Relaxed structures from a DFT study of these cases:
- a 2-atom Cu cluster on monolayer h-BN
- a single Cu adatom on monolayer h-BN
- a 3-atom Cu cluster on monolayer h-BN
- a 4-atom Cu cluster on monolayer h-BN
- a 5-atom Cu cluster on monolayer h-BN
- a 6-atom Cu cluster on monolayer h-BN

They can include metastable forms and reference structures, such as a clean host or a free molecule. Learned potentials proposed many of the starting structures, and made any amorphous part.

A slab (B25Cu4N25), relaxed in r2SCAN+rVV10:
54
Lattice="12.4975 0 0 6.2488 10.8232 0 0 0 18.5" pbc="T T F"
B 4.999 -0.001 1.982
N 1.257 0.723 1.965
N 3.751 0.722 1.976
N 6.247 0.722 1.975
N 8.742 0.723 1.964
B 1.254 2.166 1.991
B 3.75 2.165 1.983
B 6.248 2.165 1.982
B 8.744 2.166 1.989
N 2.5 2.887 1.987
N 4.999 2.886 1.985
N 7.498 2.887 1.985
N 9.996 2.888 2.007
N 12.499 2.888 2.009
B 2.5 4.33 1.996
B 4.999 4.329 1.994
B 7.498 4.33 1.995
B 9.997 4.333 2.006
B 12.499 4.334 2.007
N 3.75 5.051 1.996
N 6.249 5.051 1.996
N 8.748 5.051 1.998
N 11.248 5.051 2.009
N 13.748 5.051 1.999
B 3.749 6.493 1.999
B 6.249 6.494 1.999
B 8.749 6.494 2.001
B 11.248 6.495 2.007
B 13.747 6.494 2.001
N 4.999 7.215 1.998
N 7.499 7.215 1.996
N 9.998 7.215 2.003
N 12.497 7.215 2.003
N 14.997 7.214 1.997
B 4.999 8.655 2.008
B 7.502 8.656 1.999
B 9.999 8.658 1.998
B 12.497 8.658 1.998
B 14.994 8.655 1.999
N 6.251 9.376 2.004
N 8.749 9.38 1.992
N 11.248 9.38 1.99
N 13.746 9.38 1.992
N 16.245 9.376 2.005
B 8.753 10.822 1.975
B 13.742 10.822 1.974
N 11.248 0.721 2.121
B 11.248 2.185 2.052
B 6.27 10.814 2.058
B 16.225 10.813 2.058
Cu 11.247 0.599 4.143
Cu 0.793 0.471 5.321
Cu 9.204 0.508 5.325
Cu 11.248 0.424 6.378

A slab (B25Cu4N25), relaxed in PBEsol:
54
Lattice="12.5185 0 0 6.2592 10.8413 0 0 0 18.5311" pbc="T T F"
B 2.506 0.005 1.977
B 5.008 0.002 1.961
B 7.51 0.001 1.967
B 10.013 0.004 1.993
B 12.519 0.005 2.001
N 1.252 0.723 1.979
N 3.756 0.724 1.963
N 6.259 0.724 1.961
N 8.762 0.724 1.971
N 11.266 0.723 1.99
B 1.251 2.168 1.977
B 3.755 2.169 1.977
B 6.259 2.168 1.979
B 8.764 2.168 1.977
B 11.267 2.168 1.98
N 2.502 2.889 1.98
N 5.007 2.89 1.987
N 7.512 2.89 1.984
N 10.016 2.89 1.978
N 12.518 2.89 1.976
B 5.005 4.332 2.037
B 7.512 4.332 2.024
B 10.018 4.333 1.988
B 12.519 4.335 1.978
B 15.018 4.333 2.003
N 3.751 5.053 2.043
N 8.766 5.056 2.013
N 11.268 5.059 1.974
N 13.769 5.058 1.986
B 8.783 6.498 2.026
B 11.271 6.503 1.97
B 13.765 6.504 1.981
N 10.022 7.229 1.977
N 12.518 7.228 1.959
N 15.012 7.23 1.999
B 7.518 8.688 2.045
B 10.019 8.675 1.975
B 12.518 8.673 1.961
B 15.016 8.674 1.999
N 6.26 9.398 2.035
N 8.767 9.4 1.987
N 11.268 9.398 1.957
N 13.769 9.397 1.966
N 16.27 9.399 2.019
N 6.26 5.051 2.068
B 16.247 6.495 2.106
N 7.529 7.232 2.08
B 17.521 8.694 2.087
B 6.269 6.489 2.205
N 4.997 7.229 2.16
Cu 4.924 7.092 4.157
Cu 7.36 7.089 4.234
Cu 6.066 6.985 6.107
Cu 16.226 6.976 6.098

A slab (B25Cu4N25), relaxed in rev-vdW-DF2:
54
Lattice="12.5465 0 0 6.2732 10.8656 0 0 0 18.5725" pbc="T T F"
B 2.511 0.003 1.994
B 5.019 0.001 1.986
B 7.527 0.001 1.989
B 10.035 0.004 2.004
B 12.547 0.005 2.009
N 1.255 0.724 1.997
N 3.764 0.725 1.987
N 6.273 0.725 1.986
N 8.782 0.725 1.991
N 11.292 0.724 2.005
B 1.254 2.173 1.997
B 3.763 2.173 1.993
B 6.274 2.173 1.992
B 8.783 2.173 1.993
B 11.292 2.174 2
N 2.508 2.896 1.994
N 5.019 2.897 1.993
N 7.529 2.897 1.992
N 10.038 2.897 1.995
N 12.546 2.897 1.997
B 5.017 4.342 2.018
B 7.53 4.343 2.01
B 10.04 4.344 1.997
B 12.546 4.346 1.996
B 15.052 4.343 2.004
N 3.761 5.065 2.02
N 6.274 5.066 2.031
N 8.785 5.068 2.003
N 11.293 5.07 1.99
N 13.8 5.07 1.996
B 8.797 6.514 2.011
B 11.295 6.518 1.984
B 13.797 6.518 1.987
N 10.042 7.245 1.984
N 12.546 7.244 1.977
N 15.048 7.246 1.99
B 7.533 8.702 2.031
B 10.04 8.694 1.989
B 12.546 8.693 1.982
B 15.051 8.693 1.999
N 6.274 9.419 2.026
N 8.785 9.419 1.995
N 11.292 9.418 1.981
N 13.8 9.418 1.984
N 16.308 9.419 2.015
B 6.285 6.505 2.142
B 16.287 6.51 2.077
N 5.011 7.244 2.149
N 7.541 7.246 2.055
B 17.562 8.712 2.072
Cu 4.909 7.141 4.193
Cu 7.378 7.089 4.41
Cu 16.111 7.003 6.081
Cu 5.954 6.979 6.219

A slab (B25Cu5N25, net moment 1 μB), relaxed in r2SCAN+rVV10:
55
Lattice="12.4975 0 0 6.2488 10.8232 0 0 0 18.5" pbc="T T F"
N 7.502 2.881 1.828
N 6.247 5.056 1.844
N 8.75 0.72 1.939
B 8.751 2.161 1.915
B 7.485 4.32 1.927
B 6.247 6.501 1.891
N 4.998 7.217 1.914
N 7.499 7.22 1.899
B 4.999 8.659 1.949
B -0.001 0 2
B 2.497 -0.001 2.047
N 1.25 0.722 2.04
N 6.25 0.718 1.972
N 11.248 0.722 1.985
B 6.266 2.154 1.966
B 11.249 2.163 2.008
N 9.999 2.885 1.974
N 12.498 2.886 2.05
B 4.998 4.349 1.974
B 14.996 4.332 2.036
N 3.746 5.054 1.966
N 13.748 5.051 2.049
B 8.744 6.511 2.037
B 13.747 6.494 2.035
B 16.246 6.498 1.957
N 14.996 7.216 1.99
B 7.498 8.661 1.962
B 9.998 8.66 2.042
B 12.498 8.658 2.032
B 14.997 8.658 1.983
N 6.25 9.381 1.96
N 8.748 9.381 2.021
N 11.248 9.381 2.04
N 13.747 9.379 1.993
N 16.247 9.379 1.964
B 11.249 10.821 2.032
B 13.751 10.819 1.965
B 16.248 10.821 1.967
N 3.75 0.721 2.065
B 3.738 2.158 2.084
B 13.745 2.164 2.058
N 2.5 2.887 2.069
N 5.005 2.887 2.093
B 10.008 4.32 2.058
B 12.5 4.329 2.065
N 8.742 5.048 2.086
N 11.247 5.049 2.079
B 11.247 6.494 2.075
N 9.998 7.217 2.056
N 12.496 7.215 2.055
Cu 5.475 3.241 4.144
Cu 8.267 4.965 4.201
Cu 7.503 3.005 5.265
Cu 7.57 6.874 5.328
Cu 6.266 4.987 5.424

A slab (B25Cu5N25, net moment 1 μB), relaxed in r2SCAN+rVV10:
55
Lattice="12.4975 0 0 6.2488 10.8232 0 0 0 18.5" pbc="T T F"
N 16.25 9.382 1.847
B 7.497 0.005 1.899
B 9.997 0.003 1.883
N 8.747 0.723 1.856
N 11.248 0.722 1.939
B 5.002 8.662 1.928
N 6.25 9.38 1.942
N 13.743 9.383 1.899
B 0.001 0 1.968
B 2.499 0 2.014
B 4.998 0.001 1.987
N 1.249 0.722 2.011
N 3.749 0.722 2.017
N 6.247 0.722 1.95
B 1.249 2.163 2.04
B 3.749 2.164 2.037
B 6.249 2.163 1.993
B 8.749 2.162 1.953
B 11.247 2.165 1.992
N 4.999 2.885 2.03
N 7.499 2.885 1.998
N 9.998 2.885 1.988
N 12.497 2.886 2.038
B 5.004 4.325 2.041
B 7.5 4.327 2.022
B 9.997 4.327 2.028
N 8.748 5.05 2.028
N 6.25 5.05 2.027
B 3.766 6.486 2.047
B 6.253 6.493 2.002
B 8.749 6.493 2.022
B 11.244 6.493 2.042
N 5.002 7.215 1.969
N 7.5 7.215 2.001
N 9.998 7.215 2.024
N 12.496 7.216 2.034
B 7.499 8.659 1.987
B 9.997 8.659 2.011
B 12.495 8.662 1.979
B 14.998 8.681 1.959
N 8.748 9.38 2.005
N 11.247 9.38 1.988
N 2.499 2.887 2.059
B 2.5 4.327 2.074
B 12.493 4.327 2.062
N 3.752 5.049 2.061
N 13.746 5.049 2.083
N 11.246 5.05 2.052
B 13.732 6.486 2.079
N 14.998 7.218 2.105
Cu 15.208 7.732 4.144
Cu 10.638 0.157 5.027
Cu 8.591 1.234 5.048
Cu 14.902 9.758 5.234
Cu 16.956 8.659 5.363

A slab (B25Cu5N25, net moment 1 μB), relaxed in r2SCAN+rVV10:
55
Lattice="12.4975 0 0 6.2488 10.8232 0 0 0 18.5" pbc="T T F"
B 5.004 -0.001 1.997
B 7.499 -0.001 1.999
N 3.753 0.722 1.996
N 6.25 0.721 1.995
N 8.748 0.722 1.995
N 11.244 0.722 1.996
B 3.752 2.167 1.998
B 6.249 2.164 1.998
B 8.747 2.165 1.997
B 11.245 2.167 1.992
N 2.503 2.89 1.986
N 4.999 2.886 1.994
N 7.498 2.886 1.999
N 9.998 2.886 1.99
N 12.495 2.89 1.976
B 2.501 4.334 1.992
B 5 4.33 1.997
B 7.499 4.329 2
B 9.997 4.33 1.993
B 12.495 4.334 1.986
N 3.75 5.052 1.992
N 6.249 5.051 1.998
N 8.748 5.051 1.996
N 11.247 5.052 1.989
N 13.747 5.051 1.997
B 3.749 6.494 1.997
B 6.248 6.493 1.996
B 8.749 6.493 1.994
B 11.248 6.494 1.994
B 13.747 6.495 2.002
N 4.998 7.215 1.992
N 7.498 7.215 1.992
N 9.999 7.215 1.989
N 12.498 7.216 1.999
N 14.997 7.215 2.001
B 7.499 8.655 1.989
B 10.002 8.655 1.986
B 12.498 8.658 2.001
B 14.996 8.658 2.003
B 17.493 8.655 1.994
N 6.247 9.376 1.986
N 8.75 9.376 1.976
N 11.248 9.38 1.995
N 13.747 9.38 2.002
N 16.246 9.38 1.999
B 8.769 10.811 2.047
B 16.242 10.822 1.998
B 18.726 10.81 2.047
N 1.25 0.721 2.122
B 13.747 2.189 2.051
Cu 1.269 0.747 4.127
Cu 13.332 2.66 5.498
Cu 7.961 9.715 5.571
Cu 12.595 0.512 6.094
Cu 2.448 1.061 6.08

A slab (B25Cu5N25, net moment 1 μB), relaxed in r2SCAN+rVV10:
55
Lattice="12.4975 0 0 6.2488 10.8232 0 0 0 18.5" pbc="T T F"
N 3.748 0.721 1.77
N 8.744 9.378 1.837
B 8.745 10.82 1.827
B 5 0.018 1.929
N 1.247 0.72 1.87
N 6.255 0.725 1.889
B 3.766 2.155 1.936
B 6.256 2.167 1.9
N 5.005 2.888 1.907
N 7.502 2.888 1.941
B 7.496 8.658 1.912
N 6.246 9.379 1.922
B 18.743 10.82 1.923
B 7.5 0.003 1.981
B 9.998 -0.001 1.994
N 8.749 0.722 1.981
N 11.247 0.721 1.974
B 8.75 2.165 1.974
B 11.245 2.162 2.01
B 13.734 2.153 2.014
N 9.999 2.887 2.008
N 12.497 2.885 2.046
B 5.003 4.329 1.994
B 7.5 4.33 1.977
B 9.998 4.329 2.034
N 6.25 5.051 1.99
N 8.749 5.051 2.005
B 6.249 6.494 1.998
B 8.746 6.493 1.998
N 4.998 7.215 2.019
N 7.498 7.215 1.969
N 9.997 7.214 2.02
B 4.999 8.658 1.991
B 9.98 8.654 2.005
N 16.246 9.379 2.015
N 2.503 2.878 2.102
B 12.496 4.328 2.099
B 14.999 4.339 2.112
N 3.751 5.049 2.07
N 13.748 5.05 2.132
N 11.249 5.051 2.085
B 3.751 6.495 2.072
B 11.246 6.495 2.088
B 13.749 6.496 2.129
N 12.497 7.218 2.125
N 14.997 7.216 2.105
B 12.506 8.657 2.106
B 14.999 8.66 2.066
N 11.242 9.389 2.094
N 13.746 9.382 2.058
Cu 2.816 2.161 4.147
Cu 10.778 9.84 4.189
Cu 4.778 1.22 5.029
Cu 2.747 0.132 5.265
Cu 9.129 8.66 5.32

A slab (B25Cu5N25, net moment 1 μB), relaxed in r2SCAN+rVV10:
55
Lattice="12.4975 0 0 6.2488 10.8232 0 0 0 18.5" pbc="T T F"
B 0.002 0.004 1.987
B 2.5 0.001 1.993
B 5 0 1.999
B 7.498 0.001 1.995
B 9.997 0.004 1.989
N 1.25 0.723 1.988
N 3.75 0.721 1.996
N 6.249 0.722 1.997
N 8.748 0.723 1.99
N 11.248 0.722 1.997
B 1.249 2.165 1.995
B 3.749 2.164 1.995
B 6.25 2.164 1.996
B 8.749 2.165 1.996
B 11.248 2.166 2.002
N 2.499 2.885 1.99
N 4.999 2.886 1.993
N 7.499 2.885 1.992
N 9.998 2.886 2.001
N 12.497 2.886 2
B 4.999 4.326 1.991
B 7.502 4.326 1.991
B 9.999 4.329 2.003
B 12.497 4.329 2.003
B 14.993 4.326 1.99
N 3.747 5.046 1.982
N 6.25 5.046 1.983
N 8.749 5.051 1.998
N 11.248 5.051 2.002
N 13.746 5.051 1.998
B 6.269 6.481 2.046
B 8.753 6.493 1.997
B 11.248 6.494 1.999
B 13.742 6.493 1.998
B 16.226 6.481 2.047
N 7.502 7.216 1.996
N 9.999 7.216 1.995
N 12.496 7.216 1.995
N 14.994 7.216 1.997
B 7.502 8.661 1.994
B 9.999 8.659 1.997
B 12.497 8.659 1.998
B 14.994 8.661 1.996
B 17.497 8.683 2.05
N 6.252 9.384 1.978
N 8.749 9.381 1.991
N 11.248 9.38 1.998
N 13.747 9.38 1.992
N 16.243 9.384 1.98
N 4.999 7.215 2.121
Cu 4.995 7.245 4.127
Cu 17.611 9.226 5.471
Cu 4.884 5.359 5.594
Cu 6.207 7.239 6.087
Cu 16.292 7.383 6.09

A slab (B25Cu5N25, net moment 1 μB), relaxed in r2SCAN+rVV10:
55
Lattice="12.4975 0 0 6.2488 10.8232 0 0 0 18.5" pbc="T T F"
B 0 -0.001 1.993
N 1.249 0.722 1.987
N 3.744 0.723 1.974
N 8.754 0.722 1.976
N 11.249 0.722 1.988
B 1.249 2.165 1.992
B 3.746 2.166 1.99
B 6.249 2.189 2.046
B 8.752 2.166 1.991
B 11.248 2.165 1.992
N 2.499 2.886 1.99
N 4.997 2.889 1.99
N 7.501 2.889 1.991
N 9.998 2.887 1.991
N 12.498 2.886 1.995
B 2.499 4.33 1.996
B 4.998 4.334 1.996
B 7.5 4.334 1.996
B 9.999 4.33 1.997
B 12.498 4.329 1.999
N 3.749 5.051 1.994
N 6.249 5.052 2
N 8.749 5.051 1.994
N 11.248 5.051 1.999
N 13.747 5.051 1.999
B 3.75 6.494 1.999
B 6.249 6.495 2.004
B 8.748 6.494 1.999
B 11.248 6.494 1.999
B 13.748 6.493 1.999
N 4.999 7.215 2.002
N 7.498 7.215 2.002
N 9.998 7.215 1.994
N 12.498 7.215 1.996
N 14.998 7.215 1.995
B 5 8.658 2.002
B 7.498 8.658 2.001
B 9.995 8.655 1.996
B 12.497 8.655 2.001
B 15.001 8.655 1.996
N 6.249 9.38 1.998
N 8.747 9.38 1.995
N 11.246 9.376 1.993
N 13.749 9.376 1.994
N 16.248 9.38 1.996
B 8.743 10.822 1.984
B 11.226 10.811 2.048
B 13.769 10.811 2.049
B 16.252 10.822 1.986
N 6.249 0.721 2.121
Cu 6.246 0.686 4.126
Cu 4.304 0.677 5.525
Cu 8.179 0.684 5.538
Cu 6.237 1.889 6.092
Cu 12.49 10.297 6.087

A slab (B25Cu5N25, net moment 1 μB), relaxed in PBEsol:
55
Lattice="12.5185 0 0 6.2592 10.8413 0 0 0 18.5311" pbc="T T F"
N 3.753 0.721 1.812
N 1.247 0.72 1.889
N 6.267 0.727 1.924
B 6.267 2.172 1.918
N 5.015 2.894 1.937
N 7.516 2.893 1.933
B 7.507 8.672 1.915
N 6.255 9.394 1.909
N 8.758 9.394 1.871
B 8.76 10.838 1.865
B 18.773 10.837 1.918
B 5.009 0.02 1.991
B 7.514 0.003 1.988
B 10.014 0 1.974
N 8.764 0.724 1.969
N 11.265 0.722 1.959
B 3.774 2.157 1.986
B 8.765 2.169 1.96
B 11.264 2.166 2
B 13.756 2.155 2.04
N 10.016 2.892 1.991
B 5.012 4.337 1.996
B 7.514 4.338 1.962
B 10.015 4.336 2.02
N 6.261 5.06 1.975
N 8.765 5.06 1.991
B 3.757 6.507 2.05
B 6.259 6.505 1.979
B 8.761 6.504 1.997
N 5.006 7.227 1.993
N 7.51 7.227 1.961
N 10.013 7.225 2.042
B 15.024 8.674 2.048
B 17.524 8.672 1.966
N 16.272 9.395 1.99
N 2.506 2.885 2.13
N 12.517 2.89 2.05
B 12.517 4.335 2.095
B 15.024 4.348 2.118
N 3.757 5.059 2.062
N 11.268 5.059 2.077
N 13.771 5.059 2.126
B 11.264 6.505 2.093
B 13.771 6.506 2.119
N 12.518 7.229 2.127
N 15.022 7.227 2.085
B 9.995 8.668 2.051
B 12.529 8.67 2.123
N 11.262 9.402 2.135
N 13.77 9.398 2.059
Cu 2.806 2.14 4.108
Cu 10.784 9.867 4.149
Cu 4.8 1.233 4.975
Cu 2.781 0.15 5.292
Cu 9.254 8.714 5.457

A slab (B25Cu5N25, net moment 1 μB), relaxed in rev-vdW-DF2:
55
Lattice="12.5465 0 0 6.2732 10.8656 0 0 0 18.5725" pbc="T T F"
N 3.763 0.723 1.806
N 1.252 0.723 1.888
N 6.278 0.727 1.914
B 6.28 2.176 1.918
N 5.024 2.9 1.929
B 7.525 8.692 1.92
N 6.27 9.415 1.928
N 8.779 9.415 1.861
B 8.78 10.863 1.853
B 18.816 10.862 1.932
B 5.02 0.017 1.957
B 7.529 0.003 1.993
B 10.037 0 2
N 8.783 0.725 1.989
N 11.291 0.724 1.981
B 3.779 2.163 1.961
B 8.784 2.174 1.981
B 11.29 2.171 2.015
B 13.789 2.162 2.026
N 7.531 2.899 1.95
N 10.038 2.898 2.013
B 5.022 4.346 2.001
B 7.53 4.347 1.981
B 10.037 4.346 2.036
N 6.274 5.071 1.993
N 8.784 5.071 2.007
B 6.274 6.52 1.998
B 8.781 6.519 2
N 5.018 7.243 2.018
N 7.527 7.244 1.97
N 10.036 7.243 2.025
B 5.018 8.692 1.993
B 10.02 8.688 2.017
N 16.31 9.416 2.018
N 2.512 2.891 2.113
N 12.546 2.896 2.051
B 12.545 4.345 2.099
B 15.058 4.356 2.113
N 3.765 5.07 2.069
N 11.293 5.071 2.085
N 13.802 5.07 2.128
B 3.766 6.521 2.069
B 11.29 6.519 2.088
B 13.802 6.521 2.125
N 12.546 7.245 2.123
N 15.056 7.244 2.102
B 12.556 8.69 2.111
B 15.057 8.693 2.067
N 11.287 9.424 2.109
N 13.801 9.419 2.063
Cu 2.832 2.2 4.207
Cu 10.857 9.86 4.248
Cu 4.836 1.238 5.08
Cu 2.761 0.138 5.325
Cu 9.208 8.681 5.453

A slab (B25Cu5N25, net moment 1 μB), relaxed in PBEsol:
55
Lattice="12.5185 0 0 6.2592 10.8413 0 0 0 18.5311" pbc="T T F"
B 0.001 0.003 1.993
B 2.504 0.002 1.983
B 5.009 0 1.983
B 7.511 0.001 1.984
B 10.013 0.003 1.995
N 1.252 0.724 1.98
N 3.757 0.722 1.981
N 6.26 0.723 1.982
N 8.763 0.724 1.982
N 11.267 0.723 1.997
B 1.251 2.169 1.982
B 3.754 2.166 1.984
B 6.261 2.168 1.985
B 8.764 2.168 1.983
B 11.266 2.169 1.991
N 2.503 2.889 1.981
N 5.007 2.889 1.99
N 7.513 2.891 1.982
N 10.015 2.892 1.987
N 12.518 2.891 1.987
B 5.007 4.331 2.011
B 7.515 4.334 1.996
B 10.016 4.337 1.991
B 12.518 4.336 1.991
B 15.018 4.333 1.994
N 3.753 5.053 2.011
N 6.26 5.054 2.013
N 8.764 5.059 1.996
N 11.267 5.06 1.989
N 13.769 5.06 1.995
B 8.767 6.504 2.001
B 11.266 6.505 1.987
B 13.766 6.505 2.001
N 7.515 7.229 2.023
N 10.015 7.228 1.986
N 12.517 7.228 1.987
N 15.019 7.228 2.024
B 7.515 8.676 2.013
B 10.015 8.673 1.986
B 12.518 8.674 1.987
B 15.018 8.675 2.014
N 6.263 9.399 2.01
N 8.764 9.398 1.987
N 11.267 9.396 1.984
N 13.77 9.397 1.989
N 16.27 9.399 2.013
B 6.28 6.491 2.098
B 16.253 6.49 2.099
B 17.526 8.698 2.108
N 5.008 7.227 2.177
Cu 5.003 7.251 4.157
Cu 17.637 9.229 5.52
Cu 4.893 5.37 5.644
Cu 6.218 7.246 6.13
Cu 16.315 7.388 6.13

A slab (B25Cu5N25, net moment 1 μB), relaxed in rev-vdW-DF2:
55
Lattice="12.5465 0 0 6.2732 10.8656 0 0 0 18.5725" pbc="T T F"
B 0.002 0.005 1.992
B 2.51 -0.001 1.996
B 5.017 0 2.001
B 7.527 0 1.998
B 10.035 0.005 1.994
N 1.256 0.725 1.99
N 3.763 0.726 1.998
N 6.273 0.723 1.999
N 8.781 0.725 1.993
N 11.292 0.725 2.001
B 1.255 2.173 1.997
B 3.764 2.173 1.997
B 6.273 2.171 1.998
B 8.783 2.174 1.999
B 11.292 2.174 2.005
N 2.509 2.897 1.993
N 5.019 2.898 1.996
N 7.527 2.896 1.995
N 10.037 2.897 2.005
N 12.547 2.897 2.004
B 2.507 4.344 1.998
B 5.019 4.344 2.002
B 7.531 4.342 2
B 10.038 4.345 2.01
B 12.545 4.346 2.009
N 3.763 5.068 1.997
N 6.276 5.068 1.999
N 8.783 5.07 2.008
N 11.291 5.07 2.009
N 13.801 5.069 2.006
B 8.788 6.517 2.007
B 11.292 6.518 2.006
B 13.797 6.516 2.007
N 7.533 7.244 2.011
N 10.039 7.244 2.002
N 12.546 7.243 2.002
N 15.051 7.245 2.012
B 7.531 8.694 2.005
B 10.039 8.692 2.002
B 12.545 8.691 2.003
B 15.053 8.696 2.007
N 6.277 9.421 1.992
N 8.783 9.416 1.996
N 11.292 9.417 2.002
N 13.8 9.416 1.998
N 16.308 9.421 1.995
B 6.294 6.508 2.067
B 16.289 6.508 2.067
N 5.018 7.244 2.149
B 17.565 8.717 2.068
Cu 5.015 7.268 4.173
Cu 17.678 9.274 5.56
Cu 4.902 5.347 5.665
Cu 6.263 7.253 6.152
Cu 16.32 7.398 6.153

A slab (B25Cu6N25), relaxed in r2SCAN+rVV10:
56
Lattice="12.4975 0 0 6.2488 10.8232 0 0 0 18.5" pbc="T T F"
B 4.995 -0.001 1.838
N 6.246 0.724 1.815
N 11.246 9.379 1.841
N 3.747 0.721 1.867
B 3.75 2.161 1.945
B 6.245 2.164 1.91
N 4.999 2.888 1.924
B 9.999 8.661 1.941
B 12.493 8.657 1.902
N 13.748 9.375 1.893
B 13.728 10.814 1.942
B 2.501 -0.001 1.953
N 1.252 0.721 2.02
B 1.251 2.163 2.041
B 8.748 2.182 2.041
N 2.501 2.885 2.021
N 7.497 2.888 1.974
B 2.5 4.329 2.037
B 5 4.329 1.994
B 7.498 4.333 2.015
N 3.75 5.051 2.029
N 6.249 5.051 2.015
N 8.748 5.052 2.043
N 13.748 5.051 2.047
B 3.749 6.494 2.034
B 6.25 6.494 2.036
B 8.748 6.496 2.032
B 11.247 6.495 2.008
B 13.746 6.494 2.014
N 4.999 7.215 2.04
N 7.499 7.216 2.035
N 9.998 7.217 2.002
N 12.496 7.215 1.968
N 14.997 7.215 2.011
B 5.002 8.656 2.047
B 7.501 8.659 2.023
B 14.995 8.655 1.986
N 6.25 9.38 2.047
N 8.748 9.38 1.966
N 16.247 9.378 2.036
N 8.748 0.721 2.081
N 11.251 0.721 2.078
B 11.251 2.166 2.078
N 9.999 2.888 2.068
N 12.498 2.886 2.072
B 9.999 4.334 2.057
B 12.498 4.33 2.06
N 11.248 5.052 2.051
B 6.254 10.821 2.053
B 16.261 10.815 2.068
Cu 8.182 0.585 4.129
Cu 4.068 2.032 4.957
Cu 11.306 8.374 5.054
Cu 10.776 10.609 5.129
Cu 6.279 1.371 5.21
Cu 13.034 9.91 5.219

A slab (B25Cu6N25), relaxed in r2SCAN+rVV10:
56
Lattice="12.4975 0 0 6.2488 10.8232 0 0 0 18.5" pbc="T T F"
B 2.499 0 1.933
B 4.996 0.002 1.868
N 3.748 0.722 1.878
N 6.249 0.724 1.859
B 3.749 2.165 1.934
B 6.248 2.168 1.917
N 4.999 2.889 1.913
B 9.995 8.657 1.915
N 8.746 9.379 1.911
N 11.246 9.379 1.858
B 0.002 0.001 2.028
B 7.497 0.021 1.989
N 1.25 0.721 1.987
N 8.75 0.724 2.008
N 11.248 0.722 2.046
B 1.251 2.164 2.007
B 8.749 2.17 2
B 11.249 2.166 2.036
N 2.5 2.886 1.987
N 7.499 2.887 1.969
N 9.999 2.887 2.023
N 12.498 2.886 2.033
B 2.5 4.327 2.027
B 5 4.329 1.99
B 7.499 4.329 2.002
B 9.998 4.329 2.02
B 12.497 4.328 2.036
N 3.75 5.05 2.036
N 6.249 5.051 2.016
N 8.748 5.051 2.013
N 11.248 5.05 2.022
N 13.748 5.05 2.045
B 6.25 6.493 2.041
B 8.749 6.493 2.001
B 11.244 6.491 1.999
N 7.499 7.215 2.015
N 9.998 7.215 1.968
N 12.496 7.212 2.006
B 7.499 8.658 1.989
B 12.479 8.65 1.989
N 6.25 9.38 2.036
B 10.001 0.003 2.052
B 3.752 6.491 2.07
B 13.746 6.49 2.051
N 5 7.215 2.07
N 14.998 7.214 2.08
B 5.003 8.657 2.07
B 15.011 8.651 2.089
N 13.746 9.381 2.087
N 16.248 9.38 2.081
Cu 13.282 9.645 4.141
Cu 3.795 0.678 5.088
Cu 4.961 2.656 5.061
Cu 8.928 9.493 5.061
Cu 6.154 0.675 5.235
Cu 11.241 9.469 5.238

A slab (B25Cu6N25), relaxed in r2SCAN+rVV10:
56
Lattice="12.4975 0 0 6.2488 10.8232 0 0 0 18.5" pbc="T T F"
B 2.501 -0.001 2.013
N 1.25 0.721 2.008
N 3.749 0.721 2.013
N 6.249 0.72 2.006
N 8.748 0.718 1.986
N 11.25 0.717 1.98
B 1.254 2.164 1.995
B 3.748 2.163 2.007
B 6.243 2.162 1.996
B 11.268 2.154 2.046
N 2.501 2.886 1.998
N 4.998 2.886 2.001
N 7.493 2.887 1.988
N 12.502 2.887 1.979
B 2.5 4.329 1.999
B 4.998 4.329 2
B 7.496 4.333 1.987
B 12.5 4.332 1.983
B 9.999 4.354 2.036
N 3.749 5.051 2.002
N 6.248 5.051 1.992
N 8.745 5.054 1.968
N 11.251 5.054 1.964
N 13.748 5.051 1.989
B 3.748 6.494 2.001
B 6.248 6.495 1.996
B 8.748 6.498 1.983
B 11.249 6.498 1.982
B 13.747 6.495 1.993
N 4.999 7.215 1.999
N 7.498 7.216 1.99
N 9.998 7.217 1.99
N 12.498 7.216 1.986
N 14.997 7.215 1.997
B 4.999 8.657 1.995
B 7.499 8.658 2
B 9.998 8.659 2.005
B 12.497 8.658 1.998
B 14.997 8.658 1.995
N 6.249 9.379 1.994
N 8.748 9.38 2.008
N 11.248 9.38 2.006
N 13.747 9.379 1.992
N 16.247 9.379 1.989
B 6.252 10.819 1.992
B 11.247 10.822 2.012
B 13.746 10.819 1.996
B 16.247 10.819 1.99
B 8.731 2.152 2.056
N 10 2.888 2.119
Cu 10.004 2.865 4.148
Cu 7.789 2.844 5.089
Cu 11.539 1.486 5.364
Cu 9.301 4.649 5.569
Cu 11.486 3.857 5.721
Cu 9.654 2.375 6.359

A slab (B25Cu6N25), relaxed in r2SCAN+rVV10:
56
Lattice="12.4975 0 0 6.2488 10.8232 0 0 0 18.5" pbc="T T F"
N 11.249 0.717 1.948
B 2.5 0 2.004
B 4.997 0 2.016
N 1.251 0.721 1.981
N 3.749 0.722 2.011
N 6.248 0.722 2.011
N 8.746 0.716 1.968
B 1.254 2.163 1.977
B 3.748 2.165 2.004
B 6.243 2.165 2.002
B 11.269 2.153 2.028
N 2.5 2.887 1.989
N 4.997 2.887 2.003
N 7.494 2.887 1.995
N 12.502 2.887 1.959
B 2.5 4.329 1.995
B 4.998 4.33 2.004
B 7.495 4.331 2.005
B 12.501 4.33 1.984
N 3.749 5.052 2.001
N 6.248 5.051 2.002
N 8.746 5.053 2.001
N 11.251 5.054 1.986
N 13.748 5.052 1.99
B 3.75 6.495 2
B 6.249 6.494 2.002
B 8.747 6.496 2.005
B 11.249 6.498 2
B 13.748 6.495 1.997
N 5 7.215 1.998
N 7.499 7.216 2.001
N 9.998 7.216 2.014
N 12.498 7.217 1.998
N 14.997 7.216 1.997
B 5.001 8.658 1.987
B 7.499 8.658 2
B 9.997 8.66 2.016
B 12.496 8.659 2.004
B 14.997 8.658 1.989
N 6.25 9.379 1.982
N 8.748 9.38 2.009
N 11.247 9.38 2.015
N 13.746 9.379 1.991
N 16.247 9.379 1.977
B 6.252 10.821 1.97
B 13.743 10.819 1.987
B 16.248 10.819 1.968
B 8.728 2.154 2.053
N 9.999 2.885 2.124
B 9.999 4.351 2.058
Cu 9.995 2.86 4.157
Cu 8.512 1.25 5.143
Cu 10.888 1.01 5.421
Cu 10.242 4.841 5.462
Cu 11.898 3.102 5.596
Cu 9.63 2.822 6.415
